Relaxed structures from a DFT study of gaseous RuOI; name: iodooxoruthenium

They can include metastable forms and fragments. An ion may have rearranged or come apart. Learned potentials proposed many of the starting structures.

The neutral form of RuOI (1 I, 1 O and 1 Ru atoms, quartet), relaxed in ωB97X-D3(BJ):
3
pbc="F F F"
Ru -0.087 0.704 -0.211
O -0.792 0.755 1.295
I 0.879 -1.459 -1.084

The cation of RuOI (1 I, 1 O and 1 Ru atoms, charge +1, singlet), relaxed in ωB97X-D3(BJ):
3
pbc="F F F"
Ru 0.606 0.003 0.086
O 0.485 1.169 1.139
I -1.091 -1.172 -1.225

The anion of RuOI (1 I, 1 O and 1 Ru atoms, charge -1, quintet), relaxed in ωB97X-D3(BJ):
3
pbc="F F F"
Ru -0.147 0.196 0.204
O -0.933 1.282 1.333
I 1.079 -1.478 -1.537
